Relaxed structures from a DFT study of these cases:
- the reaction Al(OCH3)* + CH3OH(g) → Al(OCH3)2* + H* (on O) at a top Al atom (originally bonded to 3 O) on bare amorphous Al2O3
- a top Al atom (originally bonded to 3 O) carrying 1 OCH3 (the surface has 1 H on its O atoms) on bare amorphous Al2O3
- a top Al atom (originally bonded to 3 O) carrying 2 OCH3 (the surface has 2 H on its O atoms) on bare amorphous Al2O3

They can include metastable forms and reference structures, such as a clean host or a free molecule. Learned potentials proposed many of the starting structures, and made any amorphous part.

A slab (Al36C2H14O59), relaxed in r2SCAN+rVV10 with the first 52 atoms held:
111
Lattice="10.3634 0 0 -0.0736 10.699 0 0 0 30" pbc="T T F"
H 0.559 4.656 6
H 9.607 0.713 6.199
H 5.632 10.403 6.731
O 0.467 5.129 6.829
O 9.748 10.666 6.761
H 9.216 6.821 7.071
O 5.081 10.394 7.52
H 5.85 3.325 7.611
H 1.074 0.032 7.696
O 8.667 6.339 7.703
O 9.895 2.857 7.856
O 7.309 9.059 7.923
O 7.394 1.112 8.008
O 5.21 2.731 8.013
O 2.407 3.369 8.13
Al 9.449 4.684 8.081
Al 1.776 5.05 8.104
O 2.843 6.349 8.106
Al 8.641 10.293 8.097
O 1.708 0.529 8.281
Al 1.059 2.227 8.485
Al 5.694 1.061 8.626
O 7.882 4.029 8.639
O 9.609 8.793 8.656
Al 8.473 2.212 8.85
Al 5.698 9.097 8.78
Al 8.071 7.672 8.858
O 3.776 9.044 9.201
Al 3.864 3.176 9.336
O 0.419 4.942 9.326
O 9.387 0.712 9.424
Al 3.141 7.388 9.432
O 4.031 1.361 9.509
O 6.329 7.542 9.528
Al 2.936 10.63 9.5
O 5.972 10.427 9.972
Al 6.879 4.149 10.114
O 0.801 2.328 10.245
O 5.134 4.168 10.174
Al 10.305 8.272 10.16
O 1.593 7.613 10.329
O 9.011 7.104 10.36
O 7.605 2.534 10.503
O 2.728 4.054 10.619
Al 0.226 0.58 10.739
O 4.096 6.629 10.674
Al 0.954 4.024 10.781
O 1.936 10.629 10.955
O 7.274 5.504 11.122
Al 5.875 6.843 11.183
O 9.971 9.604 11.252
Al 4.009 4.947 11.604
Al 5.897 10.14 11.705
Al 8.945 6.03 11.763
Al 8.119 1.812 12.006
O 10.155 4.658 11.978
O 9.802 1.352 12.146
Al 1.819 7.175 12.055
O 6.294 8.405 12.163
O 0.102 7.372 12.51
O 7.217 0.396 12.581
O 2.458 5.624 12.624
O 5.205 5.945 12.649
O 4.372 10.513 12.585
O 4.539 3.455 12.708
Al 2.478 10.345 12.672
O 2.632 8.465 12.937
Al 9.994 9.032 12.909
O 2.262 1.41 13.325
O 7.616 2.845 13.374
O 8.545 5.849 13.498
O 0.819 10.161 13.557
Al 0.434 1.272 13.661
Al 3.436 2.587 13.825
Al 5.924 3.198 13.817
Al 6.903 8.394 13.843
Al 9.9 4.632 13.865
O 8.52 9.101 13.892
O 0.028 2.967 14.153
Al 4.822 0.007 14.355
Al 7.843 0.078 14.372
Al 2.382 5.324 14.372
Al 5.124 6.029 14.361
O 4.937 1.778 14.525
O 9.374 0.866 14.724
Al 2.817 8.307 14.703
O 6.257 9.849 14.676
O 0.717 5.641 14.788
Al 8.73 2.565 14.931
O 2.966 3.837 14.882
O 6.078 4.614 14.892
O 3.521 6.653 14.928
O 6.479 7.054 14.855
Al 7.68 5.633 15.033
O 3.478 9.826 15.093
O 8.721 4.253 15.435
H 0.778 9.06 15.447
O 1.176 8.179 15.545
O 7.381 1.5 15.663
H 6.491 1.735 15.94
Al 0.237 6.703 16.09
O 8.804 6.809 16.119
H 8.147 8.709 16.688
C 8.253 7.704 17.105
H 7.268 7.357 17.412
O 0.855 6.357 17.632
H 1.007 4.299 17.879
H 8.911 7.736 17.976
C 0.601 5.188 18.377
H 9.889 5.025 18.531
H 1.074 5.274 19.359

A slab (Al36C2H14O59), relaxed in r2SCAN+rVV10 with the first 52 atoms held:
111
Lattice="10.3634 0 0 -0.0736 10.699 0 0 0 30" pbc="T T F"
H 0.559 4.656 6
H 9.607 0.713 6.199
H 5.632 10.403 6.731
O 0.467 5.129 6.829
O 9.748 10.666 6.761
H 9.216 6.821 7.071
O 5.081 10.394 7.52
H 5.85 3.325 7.611
H 1.074 0.032 7.696
O 8.667 6.339 7.703
O 9.895 2.857 7.856
O 7.309 9.059 7.923
O 7.394 1.112 8.008
O 5.21 2.731 8.013
O 2.407 3.369 8.13
Al 9.449 4.684 8.081
Al 1.776 5.05 8.104
O 2.843 6.349 8.106
Al 8.641 10.293 8.097
O 1.708 0.529 8.281
Al 1.059 2.227 8.485
Al 5.694 1.061 8.626
O 7.882 4.029 8.639
O 9.609 8.793 8.656
Al 8.473 2.212 8.85
Al 5.698 9.097 8.78
Al 8.071 7.672 8.858
O 3.776 9.044 9.201
Al 3.864 3.176 9.336
O 0.419 4.942 9.326
O 9.387 0.712 9.424
Al 3.141 7.388 9.432
O 4.031 1.361 9.509
O 6.329 7.542 9.528
Al 2.936 10.63 9.5
O 5.972 10.427 9.972
Al 6.879 4.149 10.114
O 0.801 2.328 10.245
O 5.134 4.168 10.174
Al 10.305 8.272 10.16
O 1.593 7.613 10.329
O 9.011 7.104 10.36
O 7.605 2.534 10.503
O 2.728 4.054 10.619
Al 0.226 0.58 10.739
O 4.096 6.629 10.674
Al 0.954 4.024 10.781
O 1.936 10.629 10.955
O 7.274 5.504 11.122
Al 5.875 6.843 11.183
O 9.971 9.604 11.252
Al 4.009 4.947 11.604
Al 5.861 10.16 11.701
Al 8.928 6.048 11.776
O 10.155 4.664 11.907
Al 8.093 1.828 12.029
O 9.784 1.399 12.146
Al 1.785 7.185 12.073
O 6.26 8.417 12.147
O 0.025 7.333 12.514
O 7.174 0.421 12.592
O 2.432 5.626 12.622
O 5.216 5.928 12.637
O 4.337 10.526 12.573
O 4.516 3.458 12.71
Al 2.437 10.342 12.709
Al 9.985 9.033 12.935
O 2.532 8.467 12.994
O 2.195 1.471 13.332
O 7.589 2.859 13.435
O 0.774 10.207 13.524
O 8.573 5.615 13.552
Al 0.384 1.274 13.68
Al 10.069 4.634 13.681
Al 3.401 2.607 13.834
Al 5.88 3.206 13.833
Al 6.853 8.424 13.822
O 8.471 9.11 13.858
O 10.257 3.009 14.24
Al 4.771 0.014 14.346
Al 5.119 6.05 14.346
Al 7.803 0.062 14.384
Al 2.419 5.392 14.392
O 4.9 1.789 14.53
O 9.318 0.875 14.725
O 0.717 5.574 14.747
O 6.203 9.848 14.675
O 6.5 7.049 14.796
Al 2.641 8.352 14.824
O 2.967 3.877 14.884
O 6.081 4.626 14.894
O 3.559 6.69 14.914
Al 8.642 2.535 14.97
O 3.386 9.889 15.04
Al 7.66 5.642 15.063
O 7.319 1.456 15.688
O 1.238 7.996 15.753
O 8.493 4.147 15.878
H 6.422 1.68 15.954
O 8.789 6.807 16.019
Al 0.248 6.653 16.078
H 9.187 4.398 16.526
H 7.301 8.019 16.821
C 8.333 7.738 17.026
H 8.959 8.634 16.994
H 1.909 4.381 17.365
O 0.246 5.636 17.485
H 8.409 7.278 18.013
C 1.389 5.043 18.07
H 2.101 5.802 18.416
H 1.089 4.448 18.937

A slab (Al36C2H14O59), relaxed in r2SCAN+rVV10 with the first 52 atoms held:
111
Lattice="10.3634 0 0 -0.0736 10.699 0 0 0 30" pbc="T T F"
H 0.559 4.656 6
H 9.607 0.713 6.199
H 5.632 10.403 6.731
O 0.467 5.129 6.829
O 9.748 10.666 6.761
H 9.216 6.821 7.071
O 5.081 10.394 7.52
H 5.85 3.325 7.611
H 1.074 0.032 7.696
O 8.667 6.339 7.703
O 9.895 2.857 7.856
O 7.309 9.059 7.923
O 7.394 1.112 8.008
O 5.21 2.731 8.013
O 2.407 3.369 8.13
Al 9.449 4.684 8.081
Al 1.776 5.05 8.104
O 2.843 6.349 8.106
Al 8.641 10.293 8.097
O 1.708 0.529 8.281
Al 1.059 2.227 8.485
Al 5.694 1.061 8.626
O 7.882 4.029 8.639
O 9.609 8.793 8.656
Al 8.473 2.212 8.85
Al 5.698 9.097 8.78
Al 8.071 7.672 8.858
O 3.776 9.044 9.201
Al 3.864 3.176 9.336
O 0.419 4.942 9.326
O 9.387 0.712 9.424
Al 3.141 7.388 9.432
O 4.031 1.361 9.509
O 6.329 7.542 9.528
Al 2.936 10.63 9.5
O 5.972 10.427 9.972
Al 6.879 4.149 10.114
O 0.801 2.328 10.245
O 5.134 4.168 10.174
Al 10.305 8.272 10.16
O 1.593 7.613 10.329
O 9.011 7.104 10.36
O 7.605 2.534 10.503
O 2.728 4.054 10.619
Al 0.226 0.58 10.739
O 4.096 6.629 10.674
Al 0.954 4.024 10.781
O 1.936 10.629 10.955
O 7.274 5.504 11.122
Al 5.875 6.843 11.183
O 9.971 9.604 11.252
Al 4.009 4.947 11.604
Al 5.882 10.107 11.693
Al 8.876 6.117 11.801
Al 8.113 1.825 11.985
Al 1.87 7.165 12.041
O 10.093 4.681 12.059
O 6.308 8.403 12.105
O 9.812 1.366 12.172
O 7.276 0.351 12.429
O 0.154 7.324 12.501
O 2.458 5.597 12.622
O 4.381 10.501 12.597
O 5.174 6.016 12.661
Al 2.508 10.383 12.678
O 4.597 3.506 12.829
O 2.61 8.482 12.945
Al 10.104 8.988 12.888
O 2.244 1.42 13.302
O 7.578 2.812 13.338
O 8.11 6.556 13.346
O 0.818 10.173 13.616
Al 0.408 1.234 13.706
Al 7.12 8.141 13.685
Al 3.46 2.565 13.827
O 8.634 9.078 13.809
Al 10.195 4.534 13.866
Al 5.974 3.135 14.12
Al 7.839 10.62 14.072
O 0.094 2.883 14.29
Al 2.483 5.317 14.378
Al 5.143 6.123 14.372
Al 4.821 10.655 14.387
O 4.881 1.714 14.56
O 6.369 9.855 14.576
O 9.13 0.939 14.748
Al 2.83 8.31 14.708
Al 8.659 2.697 14.844
O 0.817 5.677 14.776
O 2.897 3.783 14.903
O 6.113 4.749 14.919
Al 7.651 5.838 14.933
O 3.523 6.661 14.949
O 8.807 4.517 14.975
O 6.375 7.206 14.984
O 3.533 9.792 15.123
H 0.807 9.055 15.533
O 1.193 8.167 15.562
O 7.141 2.445 15.751
Al 0.242 6.682 16.093
O 8.822 6.88 16.084
H 6.88 2.813 16.594
H 8.832 8.882 16.692
H 7.301 8.029 16.903
C 8.38 7.929 16.983
H 2.451 5.143 17.638
O 0.684 6.244 17.664
H 8.677 7.675 18.001
C 1.948 5.939 18.201
H 2.604 6.819 18.214
H 1.831 5.596 19.233

A slab (Al36C2H14O59), relaxed in r2SCAN+rVV10 with the first 52 atoms held:
111
Lattice="10.3634 0 0 -0.0736 10.699 0 0 0 30" pbc="T T F"
H 0.559 4.656 6
H 9.607 0.713 6.199
H 5.632 10.403 6.731
O 0.467 5.129 6.829
O 9.748 10.666 6.761
H 9.216 6.821 7.071
O 5.081 10.394 7.52
H 5.85 3.325 7.611
H 1.074 0.032 7.696
O 8.667 6.339 7.703
O 9.895 2.857 7.856
O 7.309 9.059 7.923
O 7.394 1.112 8.008
O 5.21 2.731 8.013
O 2.407 3.369 8.13
Al 9.449 4.684 8.081
Al 1.776 5.05 8.104
O 2.843 6.349 8.106
Al 8.641 10.293 8.097
O 1.708 0.529 8.281
Al 1.059 2.227 8.485
Al 5.694 1.061 8.626
O 7.882 4.029 8.639
O 9.609 8.793 8.656
Al 8.473 2.212 8.85
Al 5.698 9.097 8.78
Al 8.071 7.672 8.858
O 3.776 9.044 9.201
Al 3.864 3.176 9.336
O 0.419 4.942 9.326
O 9.387 0.712 9.424
Al 3.141 7.388 9.432
O 4.031 1.361 9.509
O 6.329 7.542 9.528
Al 2.936 10.63 9.5
O 5.972 10.427 9.972
Al 6.879 4.149 10.114
O 0.801 2.328 10.245
O 5.134 4.168 10.174
Al 10.305 8.272 10.16
O 1.593 7.613 10.329
O 9.011 7.104 10.36
O 7.605 2.534 10.503
O 2.728 4.054 10.619
Al 0.226 0.58 10.739
O 4.096 6.629 10.674
Al 0.954 4.024 10.781
O 1.936 10.629 10.955
O 7.274 5.504 11.122
Al 5.875 6.843 11.183
O 9.971 9.604 11.252
Al 4.009 4.947 11.604
Al 5.815 10.164 11.69
Al 8.924 6.039 11.769
O 10.14 4.639 11.918
Al 8.083 1.885 12.025
Al 1.811 7.177 12.067
O 6.228 8.435 12.137
O 9.759 1.377 12.168
O 7.185 0.427 12.492
O 0.053 7.306 12.487
O 2.443 5.616 12.61
O 5.217 5.967 12.631
O 4.316 10.506 12.612
Al 2.409 10.364 12.715
O 4.571 3.499 12.841
Al 10.038 8.988 12.91
O 2.483 8.486 13.022
O 2.152 1.463 13.313
O 7.586 2.879 13.414
O 8.556 5.664 13.541
O 0.721 10.222 13.579
Al 0.338 1.29 13.711
Al 10.029 4.639 13.701
O 8.483 9.04 13.746
Al 3.379 2.6 13.821
Al 6.825 8.411 13.801
Al 5.916 3.086 14.142
Al 7.817 10.668 14.103
O 10.234 2.998 14.251
Al 5.121 6.031 14.336
Al 2.404 5.348 14.376
Al 4.703 10.684 14.402
O 4.756 1.723 14.575
O 6.299 9.923 14.639
O 0.707 5.606 14.712
O 9.139 0.923 14.801
O 6.464 7.089 14.814
O 2.836 3.811 14.899
O 3.545 6.635 14.907
Al 2.663 8.298 14.853
Al 8.59 2.641 14.976
O 6.093 4.682 14.968
Al 7.66 5.709 15.074
O 3.495 9.762 15.142
O 6.989 2.188 15.655
O 8.623 4.297 15.838
O 1.253 7.995 15.792
O 8.794 6.922 15.983
Al 0.236 6.667 16.054
H 6.656 2.302 16.545
H 9.322 4.568 16.494
H 7.326 8.178 16.751
H 8.982 8.83 16.775
C 8.373 7.934 16.921
H 1.767 4.258 17.22
O 0.155 5.573 17.413
H 8.505 7.567 17.941
C 1.262 4.882 17.968
H 1.994 5.582 18.386
H 0.917 4.236 18.78

A slab (Al36C2H14O59), relaxed in r2SCAN+rVV10 with the first 52 atoms held:
111
Lattice="10.3634 0 0 -0.0736 10.699 0 0 0 30" pbc="T T F"
H 0.559 4.656 6
H 9.607 0.713 6.199
H 5.632 10.403 6.731
O 0.467 5.129 6.829
O 9.748 10.666 6.761
H 9.216 6.821 7.071
O 5.081 10.394 7.52
H 5.85 3.325 7.611
H 1.074 0.032 7.696
O 8.667 6.339 7.703
O 9.895 2.857 7.856
O 7.309 9.059 7.923
O 7.394 1.112 8.008
O 5.21 2.731 8.013
O 2.407 3.369 8.13
Al 9.449 4.684 8.081
Al 1.776 5.05 8.104
O 2.843 6.349 8.106
Al 8.641 10.293 8.097
O 1.708 0.529 8.281
Al 1.059 2.227 8.485
Al 5.694 1.061 8.626
O 7.882 4.029 8.639
O 9.609 8.793 8.656
Al 8.473 2.212 8.85
Al 5.698 9.097 8.78
Al 8.071 7.672 8.858
O 3.776 9.044 9.201
Al 3.864 3.176 9.336
O 0.419 4.942 9.326
O 9.387 0.712 9.424
Al 3.141 7.388 9.432
O 4.031 1.361 9.509
O 6.329 7.542 9.528
Al 2.936 10.63 9.5
O 5.972 10.427 9.972
Al 6.879 4.149 10.114
O 0.801 2.328 10.245
O 5.134 4.168 10.174
Al 10.305 8.272 10.16
O 1.593 7.613 10.329
O 9.011 7.104 10.36
O 7.605 2.534 10.503
O 2.728 4.054 10.619
Al 0.226 0.58 10.739
O 4.096 6.629 10.674
Al 0.954 4.024 10.781
O 1.936 10.629 10.955
O 7.274 5.504 11.122
Al 5.875 6.843 11.183
O 9.971 9.604 11.252
Al 4.009 4.947 11.604
Al 8.89 5.944 11.695
Al 5.913 10.117 11.677
Al 8.08 1.675 12.016
O 10.127 4.645 11.972
Al 1.986 7.267 12.057
O 9.818 1.339 12.173
O 6.312 8.394 12.19
O 7.329 0.191 12.363
O 2.503 5.675 12.615
O 5.23 5.936 12.611
O 4.454 10.611 12.617
O 4.53 3.486 12.736
Al 2.571 10.465 12.665
O 0.338 7.54 12.762
O 2.791 8.584 12.885
Al 10.066 9.229 12.911
O 2.29 1.498 13.325
O 7.559 2.725 13.403
O 8.714 6.027 13.494
O 0.92 10.262 13.545
Al 0.434 1.271 13.7
Al 5.916 3.24 13.839
Al 7.072 8.6 13.823
Al 3.445 2.65 13.895
Al 9.937 4.559 13.878
O 8.838 8.679 14.036
O 0.022 2.915 14.201
Al 5.165 6.169 14.306
Al 4.988 0.086 14.378
Al 2.381 5.413 14.386
Al 10.046 7.208 14.526
O 4.965 1.858 14.602
O 0.685 5.694 14.654
O 6.546 7.176 14.746
Al 2.856 8.402 14.66
O 9.317 0.823 14.826
O 6.095 4.72 14.85
O 6.5 10.036 14.754
Al 8.69 2.538 14.901
O 2.927 3.912 14.914
O 3.557 6.735 14.887
Al 7.677 5.706 14.991
O 3.661 9.841 15.109
O 8.677 4.266 15.271
O 1.146 8.181 15.332
Al 7.98 0.029 15.658
O 8.899 6.793 15.952
O 7.516 1.751 16.111
H 1.289 10.069 16.214
H 6.712 2.091 16.504
C 0.917 9.074 16.458
H 10.215 9.138 16.67
H 7.888 8.844 17.002
O 8.189 9.753 17.035
H 10.27 5.675 17.061
C 9.417 6.339 17.211
H 1.45 8.692 17.332
H 8.643 5.789 17.75
H 9.71 7.203 17.808
